Relaxed structures from a DFT study of one Kr atom in hydrogenated amorphous silicon carbonitride (SiCN:H) with 21% H (modelled as Si46N32C26H28)

They can include metastable forms, forms that only their symmetry keeps from distorting, and reference structures, such as a clean host or a free molecule. Many lattices were held, and may come from another functional. Learned potentials proposed many of the starting structures, and made any amorphous part.

A cell of the film with one added Kr (26 C, 28 H, 1 Kr, 32 N and 46 Si atoms), relaxed in r2SCAN+rVV10:
133
Lattice="11.3335 0.0023 -0.0803 0.0021 11.3326 0.0532 -0.0801 0.0533 11.3846" pbc="T T T"
C 6.926 3.209 0.133
H 10.316 8.057 0.113
N 0.319 1.189 0.206
H 0.26 5.028 0.404
Si 2.727 4.587 0.6
H 6.829 4.15 0.686
Si 10.496 4.099 0.82
H 2.666 10.941 0.809
C 2.528 2.878 1.047
H 8.45 5.571 1.013
Kr 4.104 8.336 1.174
N 7.049 0.028 1.269
N 4.886 1.448 1.322
N 9.171 1.543 1.35
Si 6.514 1.79 1.419
C 10.168 10.437 1.444
Si 10.853 1.137 1.647
H 1.55 3.044 1.642
C 9.08 4.984 1.692
N 11.198 3.061 1.968
Si 8.631 11.323 1.966
H 10.549 9.719 2.187
Si 3.718 2.19 2.319
C 2.576 5.446 2.256
H 9.586 5.727 2.342
H 1.655 6.051 2.28
H 3.388 6.167 2.411
H 6.624 8.218 2.421
N 7.022 2.589 2.824
H 1.951 0.646 2.875
N 2.965 0.762 2.89
Si 8.068 4.071 3.03
H 6.073 5.346 2.978
H 8.27 8.315 3.057
C 7.208 8.326 3.343
H 2.311 8.525 3.337
C 11.193 0.934 3.598
Si 10.916 2.841 3.623
N 4.202 3.358 3.619
C 6.749 5.125 3.833
C 8.277 11.259 3.768
Si 2.723 4.361 3.888
N 4.943 9.99 3.955
Si 7.856 1.77 4.136
Si 6.761 10 4.115
C 9.147 3.171 4.273
N 2.502 8.487 4.338
Si 3.766 11.311 4.252
C 1.303 3.302 4.542
Si 10.109 11.002 4.491
Si 6.908 6.928 4.574
Si 5.687 3.673 4.676
H 4.648 1.001 4.801
H 2.403 6.452 4.802
Si 4.204 8.654 4.858
N 10.843 9.384 4.88
Si 1.189 1.377 5.006
N 2.925 5.607 5.079
N 5.214 7.214 5.111
N 6.72 2.245 5.417
C 2.254 11.164 5.394
Si 1.323 9.271 5.46
N 8.306 7.238 5.67
N 6.935 10.073 5.838
N 10.479 4.753 5.938
Si 9.834 8.208 5.875
N 9.679 0.171 6.017
Si 9.002 3.919 6.009
Si 4.282 6.012 6.049
H 10.894 7.227 6.06
Si 0.624 3.851 6.221
N 5.135 4.527 6.158
H 10.567 5.574 6.526
C 4.076 9.268 6.55
C 0.45 2.019 6.649
H 3.32 3.076 6.714
Si 8.373 10.559 6.65
N 7.752 4.882 6.875
N 1.522 8.506 6.969
Si 5.672 10.035 7.018
Si 3.067 10.802 7.009
Si 10.173 1.436 7.07
Si 7.358 1.886 7.064
N 8.936 2.587 7.078
Si 8.38 6.422 7.258
H 1.601 5.824 7.363
C 9.151 9.09 7.444
Si 6.2 4.347 7.505
H 9.802 6.406 7.64
N 7.691 0.291 7.716
C 3.174 2.721 7.739
C 1.206 4.865 7.704
N 3.853 6.638 7.697
Si 3.058 8.25 7.655
C 4.625 0.037 7.829
Si 1.64 1.684 8.017
H 10.095 9.359 7.988
C 6.234 2.679 8.157
H 0.268 5.088 8.238
Si 4.628 1.783 8.327
C 1.754 11.169 8.305
N 6.214 9.249 8.488
N 7.73 7.007 8.744
C 10.298 0.821 8.836
Si 7.829 8.708 8.834
Si 0.102 10.779 8.83
Si 2.256 3.949 8.896
N 5.597 4.886 9.097
Si 8.643 0.163 9.161
H 6.973 6.496 9.192
Si 4.357 6.058 9.278
N 3.328 9.066 9.317
Si 4.867 10.001 9.263
H 7.088 1.64 9.557
C 1.273 2.562 9.62
Si 5.884 3.287 9.9
Si 2.129 10.203 9.907
N 4.587 2.092 10.075
Si 10.946 2.09 10.127
H 2.146 6.039 10.144
H 4.858 7.168 10.105
C 2.895 5.22 10.223
N 0.343 9.804 10.196
C 8.474 9.852 10.2
C 7.749 1.17 10.272
N 5.417 10.731 10.702
N 9.856 3.297 10.752
C 2.751 0.075 11.133
Si 7.081 10.951 11.064
Si 4.44 0.759 11.173
Si 1.831 1.688 11.176
Si 10.165 9.566 11.197
Si 8.483 2.422 11.324

A cell of the film with one added Kr (26 C, 28 H, 1 Kr, 32 N and 46 Si atoms), relaxed in r2SCAN+rVV10:
133
Lattice="11.3335 0.0023 -0.0803 0.0021 11.3326 0.0532 -0.0801 0.0533 11.3846" pbc="T T T"
Si 8.602 2.344 0.017
H 11.243 5.378 0.146
H 10.277 8.043 0.076
C 6.95 3.173 0.166
N 0.34 1.263 0.314
Si 2.866 4.558 0.636
H 6.82 4.12 0.697
Si 10.351 4.341 0.74
H 2.678 10.931 0.77
C 2.612 2.906 1.014
H 8.17 5.605 0.985
Kr 1.88 8.408 1.212
N 7.048 0.086 1.265
N 4.854 1.427 1.346
N 9.273 1.564 1.441
Si 6.456 1.819 1.432
C 10.093 10.384 1.453
Si 10.855 0.797 1.641
C 8.877 5.08 1.636
H 0.86 3.478 1.892
Si 8.568 0.051 1.971
N 11.2 3.632 2.048
H 1.651 5.924 2.229
H 9.373 5.869 2.236
H 10.41 9.628 2.184
Si 3.647 2.177 2.322
C 2.652 5.465 2.274
H 3.341 6.31 2.41
H 6.451 8.289 2.457
N 2.94 0.673 2.764
N 6.978 2.648 2.809
H 1.945 0.601 2.977
Si 7.987 4.13 3.013
H 5.965 5.306 2.971
H 8.155 8.293 2.968
C 7.12 8.346 3.329
C 11.193 0.967 3.576
Si 10.877 2.916 3.582
N 4.142 3.359 3.7
C 8.162 0.054 3.753
C 6.646 5.13 3.832
Si 2.684 4.371 3.888
H 2.163 9.111 3.95
H 5.085 1.089 4.013
N 4.953 10.014 4.009
Si 3.944 0.148 4.087
Si 7.784 1.854 4.127
Si 6.743 10.039 4.145
C 9.106 3.243 4.243
H 3.313 6.402 4.31
N 2.651 8.28 4.292
C 1.255 3.377 4.542
Si 6.796 6.909 4.522
N 9.979 9.293 4.544
Si 9.947 11.025 4.478
Si 5.625 3.678 4.726
H 0.438 6.897 4.839
Si 4.229 8.708 4.912
Si 1.308 1.464 5.025
N 2.939 5.818 5.075
N 5.2 7.239 5.171
C 2.72 0.396 5.392
N 6.685 2.298 5.439
Si 1.699 7.359 5.447
N 8.137 7.149 5.677
Si 9.251 8.416 5.7
N 6.937 10.068 5.879
Si 8.998 3.93 6.009
N 10.476 4.763 6.017
N 9.764 0.123 6.072
N 5.144 4.54 6.23
Si 4.378 6.049 6.187
Si 0.616 3.851 6.256
C 4.038 9.282 6.598
C 0.482 2.027 6.656
H 10.552 5.543 6.66
Si 8.386 10.591 6.681
H 3.344 3.032 6.766
Si 3.129 10.883 6.946
N 8.938 2.557 7.015
N 7.783 4.86 6.953
N 1.672 7.815 7.038
Si 10.206 1.447 7.068
Si 7.354 1.897 7.063
Si 5.659 10.029 7.075
Si 8.375 6.415 7.29
H 1.7 5.795 7.457
H 9.829 6.558 7.51
C 9.062 9.063 7.454
Si 6.226 4.336 7.578
N 7.693 0.309 7.737
C 1.278 4.822 7.722
Si 3.16 8.167 7.747
C 3.208 2.696 7.797
N 4.071 6.633 7.812
H 10.075 9.154 7.888
Si 1.67 1.66 8.02
C 4.646 11.335 7.98
C 6.254 2.661 8.187
C 1.743 11.098 8.233
H 0.354 5.098 8.257
Si 4.657 1.75 8.374
N 6.19 9.203 8.526
N 7.785 6.983 8.8
Si 0.098 10.826 8.819
C 10.308 0.863 8.856
Si 2.295 3.914 8.947
Si 7.799 8.692 8.864
Si 8.659 0.171 9.174
N 5.673 4.852 9.196
H 7.104 6.413 9.3
Si 4.861 9.979 9.324
Si 4.44 6.023 9.407
N 3.323 9.024 9.364
H 7.207 1.704 9.57
C 1.286 2.528 9.645
Si 5.925 3.236 9.944
Si 2.12 10.189 9.882
N 4.644 2.049 10.104
H 2.167 6.028 10.14
Si 10.961 2.124 10.186
C 2.921 5.219 10.24
N 0.296 9.824 10.165
C 8.456 9.855 10.2
C 7.795 1.168 10.308
H 4.92 7.12 10.281
N 9.838 3.318 10.775
N 5.411 10.678 10.778
C 2.734 0.077 11.096
Si 7.075 10.963 11.072
Si 4.429 0.735 11.201
Si 1.863 1.721 11.23
Si 10.122 9.546 11.157

A cell of the film with one added Kr (26 C, 28 H, 1 Kr, 32 N and 46 Si atoms), relaxed in r2SCAN+rVV10:
133
Lattice="11.3335 0.0023 -0.0803 0.0021 11.3326 0.0532 -0.0801 0.0533 11.3846" pbc="T T T"
C 6.948 3.206 0.131
H 10.32 8.044 0.107
N 0.335 1.164 0.2
H 0.326 4.971 0.401
Kr 6.631 7.068 0.407
Si 2.727 4.579 0.573
H 6.857 4.144 0.691
Si 10.542 4.061 0.821
H 2.696 10.912 0.806
C 2.545 2.872 1.037
H 8.55 5.546 1.019
N 7.067 0.023 1.269
N 4.906 1.442 1.319
N 9.191 1.533 1.35
Si 6.533 1.785 1.417
C 10.178 10.422 1.442
Si 10.873 1.116 1.644
H 1.565 3.026 1.64
C 9.152 4.952 1.707
N 11.238 3.02 1.965
Si 8.646 11.314 1.967
C 2.606 5.471 2.213
H 1.671 6.055 2.245
H 10.557 9.702 2.185
Si 3.736 2.192 2.309
H 3.409 6.215 2.338
H 9.663 5.686 2.364
H 6.499 8.288 2.529
N 7.042 2.586 2.823
H 1.969 0.647 2.865
N 2.981 0.771 2.892
Si 8.101 4.062 3.029
H 6.104 5.338 2.969
H 8.213 8.322 2.969
H 2.35 8.555 3.316
C 7.19 8.347 3.369
C 11.213 0.917 3.596
Si 10.938 2.821 3.621
N 4.225 3.363 3.599
C 6.78 5.125 3.824
C 8.291 11.256 3.77
Si 2.747 4.37 3.858
N 4.954 9.989 3.942
Si 7.875 1.764 4.135
Si 6.776 10.012 4.132
Si 3.781 11.311 4.248
C 9.171 3.154 4.271
N 2.523 8.488 4.319
C 1.327 3.299 4.528
Si 10.123 10.996 4.492
Si 6.926 6.93 4.574
Si 5.71 3.671 4.662
H 4.665 0.998 4.802
H 2.427 6.463 4.765
Si 4.223 8.654 4.851
N 10.859 9.38 4.873
Si 1.21 1.369 4.997
N 2.938 5.612 5.045
N 5.23 7.21 5.105
N 6.74 2.242 5.415
Si 1.341 9.269 5.445
C 2.273 11.159 5.391
N 8.332 7.233 5.658
N 6.939 10.086 5.85
N 10.495 4.75 5.917
Si 9.852 8.208 5.869
N 9.69 0.17 6.014
Si 9.02 3.911 6.002
Si 4.29 6.005 6.025
N 5.145 4.523 6.143
H 10.912 7.229 6.065
Si 0.64 3.845 6.204
H 10.589 5.574 6.499
C 4.093 9.263 6.546
C 0.465 2.014 6.636
H 3.338 3.059 6.709
Si 8.385 10.561 6.652
N 7.763 4.877 6.859
N 1.535 8.5 6.95
Si 5.681 10.033 7.029
Si 3.082 10.793 7.008
Si 10.189 1.433 7.066
Si 7.374 1.888 7.066
N 8.953 2.587 7.082
Si 8.401 6.412 7.239
H 1.618 5.808 7.36
C 9.165 9.089 7.437
Si 6.208 4.347 7.494
H 9.82 6.392 7.633
Si 3.067 8.241 7.639
N 7.705 0.293 7.719
C 3.186 2.705 7.733
C 1.214 4.85 7.691
N 3.84 6.62 7.659
C 4.638 11.36 7.894
Si 1.652 1.668 8.005
H 10.108 9.359 7.982
C 6.244 2.681 8.155
H 0.274 5.073 8.22
Si 4.643 1.775 8.33
C 1.762 11.155 8.297
N 6.225 9.241 8.494
N 7.739 7.002 8.711
C 10.312 0.811 8.829
Si 7.843 8.702 8.823
Si 0.112 10.766 8.825
Si 2.255 3.925 8.884
N 5.6 4.893 9.09
H 6.966 6.493 9.135
Si 8.656 0.157 9.161
Si 4.323 6.035 9.238
N 3.333 9.057 9.312
Si 4.874 9.985 9.274
H 7.102 1.635 9.558
C 1.286 2.537 9.612
Si 5.897 3.288 9.899
Si 2.139 10.193 9.903
H 4.702 7.196 10.028
N 4.608 2.081 10.077
Si 10.963 2.067 10.122
H 2.137 6.012 10.114
C 2.882 5.192 10.197
N 0.353 9.791 10.191
C 8.49 9.845 10.193
C 7.759 1.161 10.273
N 5.427 10.703 10.72
N 9.881 3.279 10.752
C 2.769 0.058 11.132
Si 7.094 10.939 11.065
Si 4.458 0.745 11.175
Si 1.846 1.671 11.174
Si 10.175 9.555 11.192
Si 8.501 2.411 11.324

A cell of the film with one added Kr (26 C, 28 H, 1 Kr, 32 N and 46 Si atoms), relaxed in r2SCAN+rVV10:
133
Lattice="11.3335 0.0023 -0.0803 0.0021 11.3326 0.0532 -0.0801 0.0533 11.3846" pbc="T T T"
C 6.919 3.226 0.133
N 0.299 1.187 0.218
H 10.242 8.178 0.329
H 0.578 4.771 0.458
Si 2.486 4.61 0.587
H 6.816 4.169 0.685
H 2.666 10.921 0.834
Si 10.529 4.035 0.856
H 8.542 5.603 1.014
C 2.502 2.879 1.066
N 7.03 0.047 1.277
N 4.875 1.46 1.331
N 9.151 1.571 1.364
Si 6.499 1.81 1.422
C 10.155 10.509 1.481
Si 10.832 1.113 1.663
H 1.545 2.966 1.687
C 9.155 5.008 1.701
Si 8.597 0.027 1.937
N 11.187 3.017 2.005
H 10.53 9.77 2.207
Si 3.705 2.217 2.317
C 2.528 5.487 2.252
H 3.405 6.153 2.324
H 9.65 5.733 2.377
H 1.659 6.154 2.367
H 6.513 8.253 2.415
N 7.014 2.607 2.827
H 1.945 0.659 2.865
N 2.954 0.798 2.92
Si 8.079 4.078 3.033
H 6.069 5.335 2.953
H 8.191 8.318 2.986
C 7.141 8.341 3.312
H 2.293 8.543 3.338
C 11.175 0.917 3.62
N 4.19 3.383 3.615
Si 10.902 2.814 3.656
C 6.744 5.137 3.814
C 8.242 11.269 3.785
Si 2.705 4.382 3.882
N 4.903 9.986 3.952
Si 7.832 1.778 4.145
Si 6.722 10.006 4.119
C 9.134 3.166 4.282
N 2.471 8.481 4.341
Si 3.742 11.317 4.266
C 1.299 3.288 4.539
Si 6.866 6.942 4.547
Si 10.083 10.997 4.507
Si 5.671 3.687 4.669
H 4.63 0.993 4.832
H 2.384 6.466 4.805
Si 4.172 8.652 4.864
N 10.814 9.38 4.886
Si 1.18 1.361 5.012
N 2.896 5.616 5.086
N 5.183 7.213 5.112
N 6.699 2.252 5.422
C 2.235 11.15 5.408
Si 1.297 9.261 5.469
N 8.257 7.257 5.639
N 6.899 10.071 5.845
N 10.471 4.74 5.935
Si 9.8 8.202 5.868
N 9.65 0.164 6.03
Si 8.988 3.915 6.017
H 10.857 7.213 6.025
Si 4.253 6.012 6.061
Si 0.62 3.829 6.204
N 5.112 4.531 6.156
H 10.566 5.56 6.522
C 4.05 9.253 6.563
C 0.436 2.003 6.652
H 3.314 3.042 6.718
Si 8.341 10.554 6.657
N 7.722 4.874 6.861
N 1.494 8.489 6.977
Si 5.644 10.019 7.036
Si 3.047 10.788 7.025
Si 10.157 1.429 7.076
Si 7.339 1.886 7.069
N 8.919 2.583 7.087
Si 8.321 6.429 7.213
H 1.533 5.81 7.375
C 9.124 9.083 7.445
Si 6.17 4.341 7.506
H 9.744 6.422 7.535
N 7.666 0.288 7.726
C 3.166 2.689 7.743
C 1.205 4.813 7.674
N 3.827 6.629 7.72
Si 3.03 8.236 7.671
C 4.607 11.349 7.905
Si 1.625 1.666 8.023
H 10.07 9.363 7.981
C 6.214 2.675 8.163
H 0.248 4.941 8.191
Si 4.618 1.762 8.341
C 1.732 11.149 8.323
N 6.195 9.241 8.507
N 7.7 6.999 8.718
C 10.279 0.817 8.842
Si 7.81 8.699 8.841
Si 2.252 3.927 8.89
Si 0.08 10.771 8.854
N 5.57 4.881 9.102
Si 8.622 0.163 9.167
H 6.947 6.485 9.171
Si 4.319 6.042 9.312
N 3.301 9.051 9.344
Si 4.845 9.983 9.291
H 7.085 1.652 9.562
C 1.265 2.544 9.626
Kr 10.888 6.624 9.848
Si 5.862 3.287 9.906
Si 2.111 10.197 9.933
H 2.104 6.015 10.045
N 4.58 2.076 10.086
Si 10.941 2.077 10.132
C 2.841 5.205 10.213
H 4.814 7.143 10.165
N 0.311 9.816 10.236
C 8.456 9.854 10.215
C 7.74 1.177 10.281
N 5.397 10.712 10.733
N 9.869 3.308 10.769
Si 7.062 10.956 11.077
C 2.737 0.066 11.159
Si 4.426 0.752 11.193
Si 1.817 1.684 11.199
Si 10.134 9.63 11.248
Si 8.471 2.437 11.331
